Relaxed structures: YPt3P

One point defect at a time was put into YPt3P: Pt vacancy (9-fold site); Pt vacancy (12-fold site); Y interstitial. The perfect cell has 30 atoms. Its lattice was held, and the atoms relaxed.

A neutral Pt vacancy (9-fold site) in YPt3P (Pm), 30-atom cell, relaxed in r2SCAN:
29
Lattice="3.9756 3.9756 5.4868 -3.9756 3.9756 -5.4868 -7.9512 3.9756 5.4868" pbc="T T T"
Y -3.923 3.93 -5.38
Pt -1.985 3.955 -2.737
Pt -3.975 5.963 -2.69
Pt -7.965 5.963 -2.643
P -1.986 1.988 -1.442
P -5.966 5.963 -1.391
P -1.996 5.963 -1.435
Y -3.986 3.964 -0.006
Y 0.053 4.022 0.107
Y -7.98 7.904 0.063
Pt -1.985 1.988 0.805
Pt -1.992 5.963 0.806
Pt -5.963 5.963 0.851
Pt -1.981 3.979 2.815
Pt 1.99 3.996 2.75
Pt -7.97 5.963 2.779
Pt -3.971 5.963 2.811
Pt 0.009 5.963 2.768
Pt -1.981 7.948 2.815
Pt -5.974 3.958 2.865
Pt -5.974 7.969 2.865
Pt -7.944 9.939 2.858
P -5.968 5.963 4.069
P -1.998 5.963 4.105
P -5.961 9.939 4.287
Y -0.01 3.987 5.481
Y -4.005 7.998 5.55
Pt -5.935 5.963 6.305
Pt -2.01 5.963 6.35

A neutral Pt vacancy (9-fold site) in YPt3P (Pm), 30-atom cell, relaxed in PBEsol:
29
Lattice="3.9488 3.9487 5.4597 -3.9488 3.9487 -5.4597 -7.8979 3.9487 5.4598" pbc="T T T"
Y -3.902 3.905 -5.376
Pt -1.971 3.929 -2.723
Pt -3.949 5.923 -2.683
Pt -7.912 5.923 -2.628
P -1.972 1.974 -1.423
P -5.924 5.923 -1.371
P -1.983 5.923 -1.415
Y -3.958 3.938 -0.035
Y -7.923 7.853 0.042
Y 0.047 3.992 0.084
Pt -1.979 1.974 0.819
Pt -1.986 5.923 0.82
Pt -5.917 5.923 0.865
Pt 1.978 3.969 2.737
Pt 0.009 5.923 2.748
Pt -1.97 3.952 2.796
Pt -7.916 5.923 2.763
Pt -3.945 5.923 2.803
Pt -1.97 7.894 2.796
Pt -7.889 9.872 2.842
Pt -5.933 3.931 2.85
Pt -5.933 7.915 2.85
P -5.932 5.923 4.064
P -1.979 5.923 4.095
P -5.921 9.872 4.277
Y -0.009 3.96 5.424
Y -3.974 7.942 5.502
Pt -5.895 5.923 6.293
Pt -1.992 5.923 6.334

A neutral Pt vacancy (12-fold site) in YPt3P (Pm), 30-atom cell, relaxed in r2SCAN:
29
Lattice="3.9756 3.9756 5.4868 -3.9756 3.9756 -5.4868 -7.9512 3.9756 5.4868" pbc="T T T"
Pt -1.978 3.976 -2.648
Pt -3.957 5.903 -2.645
P -1.993 1.878 -1.44
P -5.949 5.964 -1.379
P -1.993 6.073 -1.44
Y -3.952 3.976 -0.053
Y -0.047 3.976 -0.055
Y -7.939 7.951 0.014
Pt -1.987 1.967 0.836
Pt -1.987 5.984 0.836
Pt -5.977 5.947 0.873
Pt -3.978 2.062 2.842
Pt -1.923 3.976 2.806
Pt -3.978 5.889 2.842
Pt 0.018 6.024 2.842
Pt -5.874 7.951 2.819
Pt -2.09 7.951 2.808
Pt -6.028 3.976 2.91
Pt -7.966 6.009 2.867
Pt -7.966 9.894 2.867
P -5.966 6.003 4.148
P -1.974 5.963 4.107
P -5.966 9.899 4.148
Y -0.019 3.976 5.441
Y -3.949 7.951 5.424
Pt -5.955 5.999 6.393
Pt -2.002 5.98 6.36
Pt -5.955 9.904 6.393
Y -3.975 7.951 10.94

A neutral Pt vacancy (12-fold site) in YPt3P (Pm), 30-atom cell, relaxed in PBEsol:
29
Lattice="3.9488 3.9487 5.4597 -3.9488 3.9487 -5.4597 -7.8979 3.9487 5.4598" pbc="T T T"
Pt -1.965 3.949 -2.642
Pt -3.937 5.863 -2.647
P -1.983 1.829 -1.439
P -5.909 5.926 -1.362
P -1.983 6.069 -1.439
Y -3.92 3.949 -0.083
Y -7.893 7.897 0.025
Pt -1.976 1.96 0.836
Pt -1.976 5.938 0.836
Pt -5.938 5.894 0.884
Pt -3.95 2.044 2.823
Pt -1.917 3.949 2.791
Pt -3.95 5.854 2.823
Pt -7.908 5.967 2.849
Pt 0.011 5.983 2.813
Pt -5.839 7.897 2.793
Pt -2.069 7.897 2.784
Pt -7.908 9.827 2.849
Pt -5.981 3.949 2.903
P -1.96 5.92 4.098
P -5.924 5.963 4.143
P -5.924 9.832 4.143
Y -0.022 3.949 5.423
Y -7.955 7.897 5.375
Y -3.918 7.897 5.364
Y -7.884 3.949 5.456
Pt -1.989 5.952 6.343
Pt -5.912 5.987 6.382
Pt -5.912 9.807 6.382

A neutral Y interstitial in YPt3P (Pm), 30-atom cell, relaxed in r2SCAN:
31
Lattice="3.9756 3.9756 5.4868 -3.9756 3.9756 -5.4868 -7.9512 3.9756 5.4868" pbc="T T T"
Y -3.941 3.976 -5.2
Pt -3.944 5.381 -2.343
P -5.971 5.934 -1.464
P -1.967 2.028 -1.337
P -1.967 5.923 -1.337
Y -8.01 7.951 0.142
Y -3.971 7.951 0.219
Y -3.987 3.976 0.34
Pt -6.017 5.911 0.752
Pt -1.865 2.128 0.922
Pt -1.865 5.824 0.922
Y 0.034 3.976 2.264
Pt -9.71 7.951 2.518
Pt -7.877 5.998 2.638
Pt -5.978 7.951 2.612
Pt -2.229 7.951 2.635
Pt -4.091 6.054 2.686
Pt -4.091 9.849 2.686
Pt -5.974 3.976 2.874
Pt -2.528 3.976 3.104
Pt 0.032 6.545 3.144
P -1.995 5.993 4.023
P -5.983 5.966 4.086
P -5.983 9.936 4.086
Y -7.933 7.951 4.743
Y -3.981 7.951 5.301
Pt -2.041 6.015 6.239
Pt -6.006 6.146 6.338
Pt -6.006 9.756 6.338
Pt -3.901 5.928 8.125
Pt -5.427 7.951 8.712

A neutral Y interstitial in YPt3P (Pm), 30-atom cell, relaxed in PBEsol:
31
Lattice="3.9488 3.9487 5.4597 -3.9488 3.9487 -5.4597 -7.8979 3.9487 5.4598" pbc="T T T"
Y -3.894 3.949 -5.242
Pt -3.904 5.348 -2.379
P -5.918 5.896 -1.451
P -1.944 2.023 -1.321
P -1.944 5.874 -1.321
Y -7.961 7.897 0.148
Y -3.944 7.897 0.193
Y -3.951 3.949 0.3
Pt -5.977 5.865 0.762
Pt -1.856 2.092 0.931
Pt -1.856 5.805 0.931
Y -0.037 3.949 2.233
Pt -9.619 7.897 2.518
Pt -5.952 7.897 2.6
Pt -2.214 7.897 2.635
Pt -7.815 5.937 2.656
Pt -4.067 6.028 2.668
Pt -4.067 9.767 2.668
Pt -5.907 3.949 2.857
Pt -2.55 3.949 3.082
Pt 0.045 6.498 3.081
P -1.969 5.95 4.008
P -5.927 5.925 4.098
P -5.927 9.87 4.098
Y -7.862 7.897 4.734
Y -3.95 7.897 5.257
Pt -2.029 5.981 6.222
Pt -5.972 6.122 6.348
Pt -5.972 9.673 6.348
Pt -3.866 5.909 8.115
Pt -5.454 7.897 8.616
